Relaxed surfaces of La2TiO5 (Pnma)

Miller indices refer to the conventional cell with roughly a = 11.0 Å, b = 3.9 Å, c = 11.4 Å. A slab's termination, or an adsorbate's site, needn't be the most stable one. Unless it was free, the lattice is the bulk crystal's, which may come from another functional.

A (210) slab (32 La, 80 O and 16 Ti atoms), relaxed in r2SCAN:
128
Lattice="11.4321 0 0 0 13.5488 0 0 0 27.2397" pbc="T T F"
O 2.81 6.358 7.764
O 2.906 13.132 7.764
O 6.031 5.936 8.081
O 9.993 6.163 8.112
O 11.118 12.711 8.081
O 7.155 12.937 8.112
O 1.129 2.852 8.242
O 4.587 9.626 8.242
O 7.986 2.351 8.322
O 9.162 9.125 8.322
Ti 4.303 5.77 8.639
Ti 1.413 12.545 8.639
La 3.158 1.845 8.701
La 0.685 5.134 8.739
La 2.558 8.62 8.701
La 5.031 11.909 8.739
La 8.206 4.767 8.904
La 8.943 11.541 8.904
La 10.68 1.604 8.96
La 6.468 8.378 8.96
Ti 7.249 0.961 9.156
Ti 9.9 7.735 9.156
O 5.326 0.817 9.403
O 3.843 4.184 9.398
O 0.391 7.591 9.403
O 1.873 10.959 9.398
O 10.252 3.839 9.712
O 6.897 10.614 9.712
O 8.874 0.2 9.839
O 1.404 0.386 9.846
O 8.274 6.975 9.839
O 4.312 7.16 9.846
O 3.069 1.927 11.049
O 2.647 8.701 11.049
O 1.169 5.157 11.095
O 4.547 11.931 11.095
O 7.158 1.713 11.174
O 9.99 8.488 11.174
O 11.029 1.499 11.352
O 7.715 4.639 11.357
O 6.119 8.274 11.352
O 9.433 11.413 11.357
Ti 1.432 1.229 11.722
Ti 4.284 8.003 11.722
La 3.267 4.203 11.823
La 2.449 10.978 11.823
La 5.054 0.661 11.903
La 0.662 7.435 11.903
La 10.712 3.858 12.103
La 6.437 10.632 12.103
La 8.966 0.254 12.192
La 8.182 7.028 12.192
Ti 7.196 3.25 12.351
Ti 9.953 10.024 12.351
O 5.342 3.034 12.628
O 3.859 6.549 12.647
O 0.374 9.808 12.628
O 1.857 13.323 12.647
O 1.409 2.714 12.93
O 10.264 6.108 12.9
O 4.307 9.489 12.93
O 6.884 12.882 12.9
O 8.809 2.528 13.026
O 8.34 9.302 13.026
O 3.093 4.247 14.214
O 2.624 11.021 14.214
O 4.548 0.667 14.339
O 7.125 4.06 14.31
O 1.168 7.441 14.339
O 10.023 10.835 14.31
O 9.575 0.226 14.592
O 11.058 3.741 14.612
O 7.573 7 14.592
O 6.09 10.515 14.612
Ti 1.479 3.524 14.889
Ti 4.237 10.299 14.889
La 3.25 6.521 15.048
La 2.466 13.295 15.048
La 4.995 2.916 15.136
La 0.721 9.691 15.136
La 10.77 6.113 15.337
La 6.378 12.888 15.337
La 8.983 2.571 15.417
La 8.165 9.346 15.417
Ti 7.149 5.545 15.518
Ti 10 12.32 15.518
O 1.999 2.136 15.883
O 5.313 5.275 15.888
O 3.717 8.91 15.883
O 0.403 12.049 15.888
O 6.885 1.618 16.145
O 1.442 5.061 16.066
O 10.263 8.392 16.145
O 4.274 11.836 16.066
O 8.785 4.848 16.191
O 8.363 11.622 16.191
O 7.12 6.389 17.394
O 3.158 6.574 17.401
O 10.028 13.163 17.394
O 2.558 13.348 17.401
O 4.536 2.935 17.527
O 1.18 9.71 17.527
O 9.559 2.59 17.842
O 11.042 5.958 17.837
O 7.589 9.364 17.842
O 6.107 12.732 17.837
Ti 1.532 5.814 18.084
Ti 4.184 12.588 18.084
La 2.49 2.008 18.336
La 4.964 5.171 18.28
La 3.227 8.782 18.336
La 0.752 11.945 18.28
La 6.401 1.64 18.501
La 8.875 4.929 18.539
La 10.747 8.414 18.501
La 8.274 11.703 18.539
Ti 10.019 1.004 18.6
Ti 7.129 7.779 18.6
O 2.27 4.424 18.917
O 3.446 11.198 18.917
O 6.845 3.923 18.998
O 10.303 10.697 18.998
O 4.277 0.612 19.127
O 1.439 7.386 19.127
O 0.314 0.838 19.159
O 5.402 7.613 19.159
O 8.526 0.417 19.476
O 8.622 7.191 19.476

A (101) slab (16 La, 40 O and 8 Ti atoms), relaxed in r2SCAN:
64
Lattice="3.9288 0 0 0 15.8909 0 0 0 31.3482" pbc="T T F"
O 2.947 10.555 7.705
Ti 0.982 10.756 8.098
O 0.982 12.516 8.312
La 2.947 13.875 8.889
O 0.982 15.209 9.068
O 2.947 5.996 9.196
O 0.982 2.438 9.425
O 0.982 10.031 9.713
La 2.947 3.785 10.048
La 0.982 6.983 10.034
Ti 0.982 0.798 10.166
O 2.947 0.896 10.461
O 2.947 13.022 10.946
O 0.982 4.895 10.962
O 2.947 8.118 11.22
La 2.947 10.487 11.281
O 0.982 0.205 12.029
La 0.982 13.657 12.422
O 2.947 3.346 12.52
O 0.982 11.202 12.481
O 0.982 7.181 12.759
Ti 2.947 7.552 13.014
La 2.947 1.086 13.067
La 0.982 4.671 13.252
O 2.947 14.438 13.653
O 2.947 9.164 13.819
O 2.947 5.995 14.138
O 0.982 1.742 14.549
La 0.982 10.435 14.776
O 0.982 13.06 14.825
Ti 2.947 13.359 15.215
O 2.947 11.506 15.574
O 0.982 4.385 15.775
Ti 0.982 2.532 16.133
O 2.947 2.831 16.524
La 2.947 5.456 16.572
O 2.947 14.149 16.799
O 0.982 9.896 17.21
O 0.982 6.727 17.529
O 0.982 1.453 17.696
La 2.947 11.22 18.096
Ti 0.982 8.339 18.334
La 0.982 14.805 18.281
O 2.947 8.71 18.589
O 0.982 12.545 18.829
La 2.947 2.234 18.926
O 2.947 4.689 18.867
O 2.947 15.686 19.32
La 0.982 5.404 20.067
O 0.982 7.773 20.128
O 0.982 2.868 20.402
O 2.947 10.996 20.386
O 0.982 14.994 20.888
Ti 2.947 15.093 21.182
La 2.947 8.908 21.314
La 0.982 12.106 21.301
O 2.947 5.86 21.636
O 2.947 13.453 21.924
O 0.982 9.895 22.152
O 2.947 0.682 22.28
La 0.982 2.016 22.459
O 2.947 3.375 23.037
Ti 2.947 5.135 23.251
O 0.982 5.336 23.643

A (103) slab (24 La, 60 O and 12 Ti atoms), relaxed in r2SCAN with the first 32 atoms held:
96
Lattice="3.9288 0 0 0 35.0307 0 0 0 25.7866" pbc="T T F"
O 0.982 9.006 11.422
O 0.982 20.003 11.544
O 0.982 32.082 11.576
La 2.947 21.536 11.746
O 2.947 5.685 11.822
O 0.982 23.024 11.761
Ti 2.947 32.536 11.776
La 2.947 10.236 12.017
O 0.982 2.237 12.272
O 0.982 25.926 12.494
Ti 2.947 26.407 12.617
La 0.982 6.866 12.728
O 2.947 28.182 12.719
La 0.982 29.755 12.709
O 0.982 14.374 12.787
O 2.947 33.996 12.791
O 0.982 11.468 12.996
O 2.947 31.09 12.999
La 2.947 3.567 13.058
La 2.947 15.709 13.078
O 0.982 17.282 13.067
Ti 0.982 19.057 13.17
O 2.947 19.538 13.292
O 2.947 8.197 13.515
La 0.982 0.197 13.769
O 0.982 4.748 13.965
Ti 0.982 12.928 14.01
O 2.947 22.44 14.026
La 0.982 23.929 14.041
O 2.947 13.382 14.21
O 2.947 25.461 14.243
O 2.947 1.427 14.364
O 0.982 21.559 7.704
O 0.982 33.611 7.88
O 0.982 9.684 8.006
La 2.947 11.089 8.19
Ti 2.947 21.862 8.151
O 0.982 12.543 8.338
O 2.947 30.246 8.43
O 0.982 16.534 8.541
La 2.947 34.628 8.542
O 0.982 26.822 8.884
La 0.982 31.406 9.034
Ti 2.947 16.304 9.051
O 2.947 23.261 9.134
O 0.982 3.999 9.213
O 2.947 20.506 9.347
O 0.982 6.866 9.427
La 0.982 19.115 9.433
La 2.947 28.17 9.412
O 0.982 0.988 9.466
Ti 0.982 8.648 9.546
La 2.947 5.23 9.562
O 2.947 9.157 9.704
O 2.947 17.826 9.941
O 2.947 32.837 9.941
La 0.982 24.923 10.07
O 2.947 15.055 10.248
Ti 0.982 2.502 10.374
O 2.947 12.019 10.44
La 0.982 13.325 10.418
O 0.982 29.33 10.52
O 2.947 2.977 10.622
O 2.947 25.929 10.822
O 0.982 19.535 14.964
O 0.982 7.456 15.165
O 2.947 16.134 15.267
O 0.982 33.445 15.347
Ti 2.947 7.931 15.412
La 2.947 32.139 15.369
O 0.982 30.409 15.538
La 2.947 20.541 15.717
O 0.982 12.627 15.845
O 0.982 27.638 15.845
O 0.982 1.276 16.082
Ti 2.947 1.785 16.241
La 0.982 5.203 16.225
O 2.947 9.445 16.32
O 2.947 3.567 16.359
La 0.982 17.294 16.375
O 0.982 24.958 16.44
La 2.947 26.349 16.353
O 2.947 6.435 16.574
O 0.982 22.203 16.653
Ti 0.982 29.16 16.736
La 2.947 14.058 16.752
O 2.947 18.642 16.902
La 0.982 10.836 17.245
O 2.947 28.93 17.246
O 0.982 15.218 17.356
O 2.947 32.921 17.449
Ti 0.982 23.602 17.635
La 0.982 34.375 17.597
O 2.947 0.749 17.781
O 2.947 11.853 17.907
O 2.947 23.905 18.083

A (211) slab (32 La, 80 O and 16 Ti atoms), relaxed in r2SCAN:
128
Lattice="12.0884 0 0 -2.5538 13.306 0 0 0 28.889" pbc="T T F"
O 8.611 1.043 7.889
La 4.168 12.99 8.169
O 8.725 4.059 8.448
O 10.005 8.145 8.749
O 6.296 1.76 8.848
O 8.967 11.123 8.832
O 0.124 1.5 9.02
Ti 8.068 2.479 8.996
La 8.419 6.458 9.127
La 7.75 13.143 9.277
O 0.75 5.314 9.532
O 1.753 9.177 9.502
O 3.107 2.55 9.557
O 5.604 12.169 9.57
Ti 9.262 9.649 9.738
La 11.117 3.729 9.764
O 7.746 8.527 9.901
Ti 1.625 1.624 10.037
La -0.15 7.478 10.013
O 2.729 12.576 10.018
O 9.464 1.985 10.129
O 10.126 5.842 10.408
La 0.737 11.246 10.406
La 2.673 4.724 10.595
O -1.091 9.731 10.611
Ti 2.94 8.782 10.828
O 4.69 9.178 10.793
O 2.229 0.126 10.875
La 5.094 1.652 10.936
O 7.149 3.135 10.902
O 1.025 2.891 11.222
O 7.1 6.061 11.23
O 2.473 7.116 11.392
La 4.482 11.639 11.579
O 8.575 10.321 11.672
O 7.586 13.122 11.747
O 4.76 3.972 11.787
O 2.388 10.146 11.937
Ti 6.565 4.545 12.031
La 6.804 8.519 12.002
O 10.778 3.59 12.168
O 6.799 0.605 12.445
La 8.807 1.926 12.384
O -0.467 7.445 12.418
O 0.267 11.286 12.702
O 1.956 4.665 12.827
La 9.8 5.814 12.824
Ti 7.928 11.727 12.79
O 6.302 10.721 12.919
Ti 0.357 3.655 13.039
La -1.558 9.556 13.041
O 8.017 4.09 13.151
O 3.979 1.44 13.282
La 2.004 0.118 13.395
O 8.749 7.922 13.387
O 9.61 11.809 13.627
La 1.46 6.879 13.688
Ti 1.736 10.815 13.821
O 5.795 5.224 13.915
O 3.52 11.386 13.948
O 0.807 2.265 14.049
La 3.831 3.698 14.198
O -0.267 5.033 14.2
O 5.669 8.193 14.31
O 1.312 9.263 14.579
La 5.704 0.452 14.691
O 7.248 12.423 14.689
O 8.728 1.885 14.84
O 3.46 6.07 14.941
O 1.186 12.232 14.974
Ti 5.245 6.641 15.068
La 5.521 10.577 15.201
O 9.459 5.647 15.262
La 7.53 4.032 15.495
O -1.769 9.534 15.502
O 5.555 2.71 15.607
O 1.518 0.06 15.738
Ti 9.178 0.495 15.85
La 8.539 7.9 15.848
O 0.678 6.735 15.97
Ti -0.947 5.729 16.099
La 9.269 11.642 16.065
O 5.025 12.791 16.062
O 6.714 6.17 16.187
O 2.736 3.545 16.444
La 0.727 2.224 16.505
O 7.448 10.011 16.471
O 10.845 0.56 16.721
La 0.177 8.937 16.887
Ti 0.416 12.911 16.858
O 4.593 7.31 16.952
O 4.775 0.178 17.102
O -0.605 4.334 17.142
O 10.494 7.135 17.217
La 2.499 5.817 17.31
O 4.508 10.34 17.497
O 8.51 1.259 17.667
O -0.119 11.395 17.66
O 2.385 1.015 17.987
La 4.441 2.498 17.953
O 7.306 4.024 18.014
O 2.291 8.278 18.096
Ti 4.041 8.674 18.061
O 8.071 7.725 18.278
La 4.307 12.731 18.294
La 6.244 6.21 18.483
O 8.943 11.614 18.481
O 0.07 2.165 18.76
Ti 7.91 2.526 18.852
O 4.252 4.88 18.871
La 7.131 9.978 18.876
O -0.765 8.929 18.988
La 10.506 0.421 19.125
Ti 9.807 7.807 19.151
O 6.428 1.6 19.332
O 1.377 5.287 19.319
O 5.228 8.279 19.387
O 6.231 12.142 19.358
La -0.769 4.313 19.612
La -1.438 10.998 19.762
Ti 1.467 1.671 19.893
O 9.41 2.65 19.869
O 3.239 2.39 20.041
O 10.102 6.333 20.057
O 9.064 9.311 20.14
O 0.809 0.091 20.441
La 2.813 4.466 20.72
O 0.924 3.107 21

A (013) slab (32 La, 80 O and 16 Ti atoms), relaxed in r2SCAN:
128
Lattice="11.0376 0 0 0 16.4199 0 0 0 28.502" pbc="T T F"
O 8.159 0.783 7.979
O 8.398 8.992 7.979
La 1.247 3.897 8.742
La 4.271 12.107 8.742
La 9.331 7.158 9.133
La 7.226 15.368 9.133
Ti 9.006 1.617 9.306
O 10.775 2.192 9.293
Ti 7.551 9.826 9.306
O 5.782 10.402 9.293
O 10.855 5.297 9.744
O 5.701 13.507 9.744
O 2.4 2.517 10.046
O 2.653 5.095 10.024
O 3.118 10.726 10.046
O 2.866 13.305 10.024
O 8.031 2.848 10.193
O 8.526 11.058 10.193
O 10.798 8.172 10.428
O 5.759 16.382 10.428
O 8.94 0.267 10.518
O 7.616 8.477 10.518
O 8.158 5.991 10.701
O 8.398 14.201 10.701
La 0.934 1.123 11.283
O 5.037 3.574 11.292
Ti 3.314 3.728 11.275
La 4.585 9.333 11.283
O 0.482 11.784 11.292
Ti 2.205 11.938 11.275
La 1.333 6.596 11.389
La 4.186 14.806 11.389
La 6.482 1.79 11.727
La 9.398 4.251 11.653
La 10.074 10 11.727
La 7.158 12.461 11.653
Ti 7.618 7.131 12.06
Ti 8.938 15.341 12.06
O 3.091 7.917 12.543
O 2.428 16.127 12.543
O 2.722 2.303 12.624
O 2.867 4.993 12.631
O 5.944 7.611 12.553
O 2.797 10.513 12.624
O 2.652 13.203 12.631
O 10.613 15.821 12.553
O 10.906 2.529 12.683
O 5.651 10.739 12.683
O 11.035 5.54 12.943
O 5.521 13.75 12.943
O 7.875 0.113 12.96
O 8.681 8.323 12.96
O 8.009 3.066 13.274
O 8.547 11.276 13.274
O 5.049 0.541 13.425
O 8.102 5.743 13.363
O 0.47 8.751 13.425
O 8.454 13.953 13.363
Ti 3.346 0.858 13.798
Ti 2.173 9.068 13.798
La 4.43 6.328 13.944
La 1.089 14.538 13.944
La 1.455 3.8 14.135
La 4.064 12.01 14.135
La 9.582 1.34 14.367
La 6.974 9.549 14.367
La 9.949 7.021 14.558
La 6.607 15.231 14.558
Ti 7.691 4.281 14.704
Ti 8.865 12.491 14.704
O 5.989 4.598 15.077
O 2.583 7.607 15.139
O 10.568 12.808 15.077
O 2.935 15.816 15.139
O 3.029 2.073 15.228
O 2.49 10.283 15.228
O 3.162 5.027 15.542
O 2.357 13.237 15.542
O 5.516 7.809 15.559
O 0.003 16.019 15.559
O 0.132 2.61 15.819
O 5.387 10.82 15.819
O 8.171 0.146 15.871
O 8.316 2.837 15.878
O 0.425 5.738 15.949
O 8.385 8.356 15.871
O 8.241 11.046 15.878
O 5.094 13.948 15.949
O 8.609 5.432 15.959
O 7.947 13.642 15.959
Ti 2.099 6.218 16.442
Ti 3.419 14.428 16.442
La 1.639 0.888 16.849
La 4.556 3.35 16.775
La 3.88 9.098 16.849
La 0.963 11.559 16.775
La 6.852 6.754 17.113
La 9.705 14.964 17.113
Ti 7.724 1.411 17.227
O 6.001 1.565 17.21
La 10.103 4.016 17.219
Ti 8.833 9.621 17.227
O 10.556 9.775 17.21
La 6.453 12.226 17.219
O 2.639 7.358 17.801
O 2.88 15.568 17.801
O 2.097 4.873 17.984
O 3.421 13.082 17.984
O 5.279 5.177 18.074
O 0.24 13.387 18.074
O 3.007 2.291 18.309
O 2.512 10.501 18.309
O 8.384 0.045 18.478
O 8.637 2.623 18.456
O 8.172 8.254 18.478
O 7.919 10.833 18.456
O 5.337 8.052 18.758
O 0.182 16.262 18.758
O 0.263 2.947 19.209
Ti 2.032 3.523 19.196
O 5.256 11.157 19.209
Ti 3.487 11.733 19.196
La 3.812 6.191 19.369
La 1.707 14.401 19.369
La 9.79 1.242 19.76
La 6.766 9.452 19.76
O 2.879 4.357 20.523
O 2.64 12.567 20.523

A (001) slab (16 La, 40 O and 8 Ti atoms), relaxed in r2SCAN with the first 24 atoms held:
64
Lattice="7.8576 0 0 0 11.0376 0 0 0 27.0721" pbc="T T F"
La 0.982 7.024 11.676
La 4.911 7.024 11.676
O 2.947 8.539 11.985
O 6.875 8.539 11.985
O 0.982 2.499 12.755
O 4.911 2.499 12.755
La 2.947 4.013 13.064
La 6.875 4.013 13.064
O 0.982 5.425 13.536
O 4.911 5.425 13.536
O 0.982 8.408 13.79
O 4.911 8.408 13.79
Ti 2.947 8.902 13.831
Ti 6.875 8.902 13.831
O 2.947 10.614 14.313
O 6.875 10.614 14.313
La 0.982 1.06 14.836
La 4.911 1.06 14.836
O 2.947 2.417 14.998
O 6.875 2.417 14.998
O 2.947 7.935 15.459
O 6.875 7.935 15.459
La 0.982 6.579 15.62
La 4.911 6.579 15.62
O 6.993 6.765 7.643
O 2.303 8.627 7.867
O 6.96 9.15 8.14
Ti 5.556 7.768 8.201
Ti 0.742 7.923 8.372
O 4.814 6.245 8.89
La 6.919 4.765 9.082
O 1.155 6.267 9.156
La 2.956 4.586 9.331
O 0.902 3.351 9.435
O 5.023 3.368 9.46
O 5.028 8.679 9.743
La 2.908 9.879 9.915
O 0.836 8.748 10.017
La 6.857 10.295 10.235
O 1.175 0.423 10.377
O 4.696 0.414 10.38
Ti 0.969 2.145 10.866
Ti 4.886 2.15 10.866
O 2.953 2.714 10.941
O 6.88 2.077 10.953
O 6.852 5.568 11.218
O 2.99 5.635 11.32
O 2.947 5.108 16.06
O 6.875 5.048 16.214
Ti 6.875 3.322 16.647
Ti 2.946 3.422 16.574
O 1.001 2.936 16.65
O 4.892 2.935 16.65
O 0.872 0.009 16.99
O 5.021 0.008 16.99
La 6.875 9.296 17.304
La 2.947 9.378 17.499
O 0.965 8.121 17.558
O 4.928 8.121 17.558
O 6.875 2.575 18.416
O 2.947 2.95 18.413
La 1.144 1.543 18.645
La 4.749 1.543 18.645
O 2.947 0.14 19.132

A (112) slab (32 La, 80 O and 16 Ti atoms), relaxed in r2SCAN:
128
Lattice="11.716 0 0 2.6349 13.6195 0 0 0 31.7394" pbc="T T F"
O 12.737 10.962 8.02
O 10.371 13.127 8.68
Ti 11.951 12.282 8.957
O 10.523 3.302 9.471
La 13.1 9.349 9.644
O 13.008 13.516 9.765
La 8.494 12.805 10.075
La 9.005 1.736 10.473
O 11.796 11.211 10.468
O 4.318 0.865 10.612
La 3.248 5.517 10.682
Ti 11.163 4.165 10.844
O 2.172 7.365 11.047
O 11.344 8.734 11.005
O 2.785 10.232 11.149
O 10.311 5.733 11.173
O 6.589 11.971 11.237
O 7.464 3.433 11.257
O 1.249 4.489 11.316
O 1.395 0.054 11.364
O 7.022 0.529 11.477
O 9.22 11.03 11.688
La 13.819 12.415 11.771
Ti 5.71 13.581 11.79
Ti 10.818 10.242 11.941
La 5.512 2.328 12.077
O 4.719 6.611 12.076
O 10.315 3.191 12.151
O 3.897 4.222 12.436
La 8.451 5.028 12.507
O 9.714 0.715 12.647
La 11.838 7.022 12.607
La 3.581 8.673 12.741
O 3.397 1.404 13.029
O 11.804 11.41 13.015
La 7.232 10.742 13.075
O 10.593 9.077 13.517
La 1.932 3.347 13.564
O 5.561 12.44 13.616
La 10.31 13.279 13.624
Ti 4.751 5.497 13.684
Ti 9.979 2.119 13.865
O 6.389 4.827 13.916
O 9.858 6.554 14.049
O 1.729 8.268 14.067
O 5.222 9.896 14.139
O 2.769 11.427 14.055
O 6.142 1.524 14.21
O 9.057 3.701 14.337
O 12.598 5.362 14.4
O 8.299 12.168 14.493
O 11.579 2.318 14.614
O 4.445 7.087 14.631
O 7.954 8.921 14.778
Ti 4.365 11.515 14.807
Ti 9.556 8.161 14.977
La 12.413 10.273 14.978
La 4.096 0.407 15.085
O 3.634 4.574 15.066
O 8.904 1.218 15.209
O 2.518 2.285 15.639
La 7.176 3.09 15.687
O 11.08 12.251 15.744
La 10.678 4.99 15.856
La 2.355 6.617 15.883
O 4.588 12.976 15.995
La 5.857 8.518 16.052
O 10.516 9.323 16.1
O 4.129 10.389 16.53
O 9.399 7.034 16.674
La 8.937 11.201 16.654
La 0.62 1.335 16.761
Ti 3.477 3.447 16.763
Ti 8.668 0.093 16.932
O 5.079 2.687 16.961
O 8.588 4.521 17.108
O 13.17 9.29 17.125
O 7.369 13.06 17.246
O 12.151 6.246 17.339
O 3.977 7.907 17.403
O 6.892 10.084 17.529
O 7.812 1.712 17.6
O 10.265 0.181 17.684
O 11.305 3.34 17.672
O 3.175 5.053 17.69
O 6.645 6.781 17.823
Ti 3.054 9.489 17.875
Ti 8.282 6.111 18.055
La 5.359 11.948 18.116
O 10.107 12.787 18.123
O 2.441 2.531 18.222
La 11.101 8.261 18.175
O 1.229 0.198 18.725
La 5.801 0.865 18.665
O 9.637 10.203 18.711
La 9.453 2.935 18.999
La 1.196 4.586 19.133
O 3.319 10.893 19.092
La 4.583 6.58 19.233
O 9.136 7.386 19.303
O 2.719 8.417 19.589
O 8.315 4.997 19.663
La 7.521 9.28 19.662
Ti 2.215 1.365 19.798
Ti 9.959 11.647 19.949
La 13.565 12.812 19.969
O 3.813 0.578 20.052
O 6.011 11.078 20.263
O 11.785 7.119 20.423
O 11.639 11.554 20.375
O 5.569 8.175 20.482
O 9.08 13.256 20.502
O 10.248 1.376 20.59
O 2.723 5.875 20.566
O 1.69 2.874 20.735
O 10.861 4.242 20.692
Ti 1.87 7.443 20.896
La 9.785 6.09 21.058
O 8.715 10.742 21.127
O 1.238 0.397 21.271
La 4.028 9.872 21.267
La 7.174 12.422 21.665
O 2.66 11.712 21.974
La 11.649 2.258 22.095
O 2.51 8.306 22.269
Ti 3.718 12.945 22.782
O 5.297 12.1 23.059
O 0.297 0.645 23.719

A (311) slab (32 La, 80 O and 16 Ti atoms), relaxed in r2SCAN:
128
Lattice="12.0884 0 0 -3.8306 15.6867 0 0 0 27.6908" pbc="T T F"
O 0.934 5.116 8.123
O 0.731 2.163 8.419
O 4.341 3.283 8.897
O 7.438 13.794 8.895
La 11.08 0.671 9.028
O 7.287 10.678 8.962
Ti 0.169 3.873 9.093
La 3.199 5.34 9.19
O 5.016 6.939 9.211
O 10.508 2.868 9.31
La 5.319 9.331 9.419
O 4.983 11.658 9.729
Ti 6.738 12.335 9.704
O -0.501 15.101 9.732
La 2.539 1.631 9.847
O -1.2 11.408 9.975
O 7.251 3.683 10.125
O 1.66 3.836 10.215
Ti 5.524 3.168 10.278
O 1.824 12.504 10.322
La -2.3 13.695 10.27
O 10.096 7.745 10.353
O 0.631 0.223 10.472
La 6.843 6.157 10.54
La 8.972 9.867 10.457
O -0.818 4.963 10.748
O 6.889 8.553 10.908
La 1.412 14.821 10.901
Ti 0.312 11.721 10.95
O 8.114 12.079 10.955
O 9.666 0.663 11.147
O 5.048 1.634 11.144
O 4.907 4.635 11.163
La 9.499 3.264 11.325
O 4.007 9.487 11.424
O 2.813 6.114 11.466
Ti -1.582 6.537 11.545
O 5.859 13.412 11.476
La 3.858 11.954 11.8
O 8.873 5.552 11.86
O -0.243 13.149 11.932
La 1.99 8.264 12.023
O 0.864 10.406 12.065
O 2.143 2.109 12.234
O 3.499 14.432 12.191
Ti 5.307 15.02 12.241
La 1.065 4.425 12.414
O 0.107 6.773 12.447
Ti 4.191 5.79 12.732
O -2.589 14.052 12.665
La 0.309 0.699 12.84
O 6.019 6.362 12.764
O 11.361 2.9 12.89
O 8.794 10.275 12.857
La 5.684 8.85 13.127
O 0.683 15.254 13.109
La 7.527 12.481 13.199
O 9.804 7.566 13.317
La 3.996 1.915 13.529
O 5.543 11.213 13.509
Ti -0.936 14.318 13.535
O 6.742 14.782 13.456
O 3.693 7.406 13.625
O 3.63 4.464 13.777
O 8.458 3.303 13.914
O 8.396 0.36 14.065
La 8.092 5.851 14.162
O 1.516 8.671 14.234
Ti 9.194 9.135 14.156
O 2.714 12.24 14.182
O 2.284 0.201 14.374
La 0.731 10.972 14.491
O 7.574 8.199 14.582
La 2.574 14.603 14.564
O 0.727 4.867 14.8
O -0.536 13.178 14.834
O 6.069 1.404 14.927
La -0.309 7.068 14.851
Ti 7.897 1.976 14.959
O -1.241 9.401 15.025
O -0.107 0.993 15.244
La 11.024 3.342 15.277
O 9.945 5.658 15.457
Ti 2.951 8.433 15.45
O 4.758 9.021 15.5
O 7.394 13.047 15.626
La 6.268 15.189 15.668
O 3.215 2.214 15.831
O 8.501 10.305 15.759
La 4.399 11.499 15.891
Ti 1.582 1.23 16.145
O 9.275 1.652 16.225
O 2.399 10.041 16.215
O 4.251 13.966 16.267
La 2.59 4.502 16.366
O 7.181 3.132 16.527
O 7.04 6.132 16.547
O 2.422 7.103 16.544
O 0.144 11.374 16.736
Ti 7.945 11.732 16.741
La 6.846 8.632 16.79
O 1.369 14.9 16.783
O 0.818 2.803 16.943
La 5.246 1.609 17.151
O -0.631 7.544 17.219
La -0.714 13.587 17.234
O 1.992 0.022 17.338
Ti 6.565 4.598 17.413
La -1.531 9.758 17.42
O 6.434 10.949 17.368
O 10.428 3.93 17.476
O 4.837 4.083 17.566
O -2.631 12.045 17.716
La 9.549 6.135 17.843
O 8.758 8.352 17.959
Ti 1.52 11.118 17.986
O 3.275 11.795 17.962
La 2.938 14.122 18.272
O 1.58 4.899 18.381
O 7.073 0.827 18.48
La 8.889 2.427 18.501
Ti -0.169 3.893 18.597
La 1.008 7.095 18.663
O 0.971 12.775 18.729
O 7.747 4.483 18.794
O 0.819 9.659 18.795
O -0.731 5.603 19.271
O 11.154 2.65 19.568
